Relaxed crystal structures

Cs2Pd2Hg (R-3m), relaxed in r2SCAN+rVV10:
{"group": "R-3m", "cell": {"a": 4.717, "c": 31.919}, "sites": [["Cs", "6c", 0, 0, 0.4233], ["Pd", "6c", 0, 0, 0.325], ["Hg", "3a", 0, 0, 0]]}

Ac2Ni2Cl (R-3m), relaxed in r2SCAN+rVV10:
{"group": "R-3m", "cell": {"a": 4.133, "c": 25.584}, "sites": [["Ac", "6c", 0, 0, 0.4242], ["Ni", "6c", 0, 0, 0.1665], ["Cl", "3a", 0, 0, 0]]}

Pu2PCl2 (R-3m), relaxed in r2SCAN+rVV10:
{"group": "R-3m", "cell": {"a": 4.072, "c": 27.624}, "sites": [["Pu", "6c", 0, 0, 0.3908], ["P", "3a", 0, 0, 0], ["Cl", "6c", 0, 0, 0.2176]]}

Pu8P4HCl8 (R3m), relaxed in r2SCAN+rVV10:
{"group": "R3m", "cell": {"a": 8.05, "c": 28.169}, "sites": [["Pu", "3a", 0, 0, 0.3908], ["Pu", "9b", 0.51, 0.49, 0.3914], ["Pu", "3a", 0, 0, 0.6106], ["Pu", "9b", 0.501, 0.499, 0.6067], ["P", "3a", 0, 0, -0.0084], ["P", "9b", 0.5003, 0.4997, 0.0001], ["Cl", "3a", 0, 0, 0.2144], ["Cl", "9b", 0.4968, 0.5032, 0.2172], ["Cl", "3a", 0, 0, 0.7797], ["Cl", "9b", 0.5085, 0.4915, 0.7843], ["H", "3a", 0, 0, 0.0759]]}

Cr2Rh2N (R-3m), relaxed in r2SCAN+rVV10:
{"group": "R-3m", "cell": {"a": 2.725, "c": 26.556}, "sites": [["Cr", "6c", 0, 0, 0.3796], ["Rh", "6c", 0, 0, 0.1234], ["N", "3a", 0, 0, 0]]}

Fe2Co2Al (R-3m), relaxed in r2SCAN+rVV10:
{"group": "R-3m", "cell": {"a": 3.997, "c": 12.482}, "sites": [["Fe", "6c", 0, 0, 0.207], ["Co", "6c", 0, 0, 0.4031], ["Al", "3a", 0, 0, 0]]}

Ag2NiO2 (C2/m), relaxed in r2SCAN+rVV10:
{"group": "C2/m", "cell": {"a": 4.967, "b": 2.905, "c": 8.169, "beta": 93.77}, "sites": [["Ag", "4i", 0.1905, 0, 0.6397], ["Ni", "2a", 0, 0, 0], ["O", "4i", 0.3337, 0, 0.1243]]}

UH2Br2 (C2/m), relaxed in r2SCAN+rVV10:
{"group": "C2/m", "cell": {"a": 6.469, "b": 3.699, "c": 7.838, "beta": 106.85}, "sites": [["U", "2a", 0, 0, 0], ["H", "4i", 0.3524, 0, 0.0577], ["Br", "4i", 0.2391, 0, 0.7121]]}

UH2I2 (P-3m1), relaxed in r2SCAN+rVV10:
{"group": "P-3m1", "cell": {"a": 3.842, "c": 8.241}, "sites": [["U", "1a", 0, 0, 0], ["H", "2d", "1/3", "2/3", 0.0466], ["I", "2d", "1/3", "2/3", 0.7142]]}
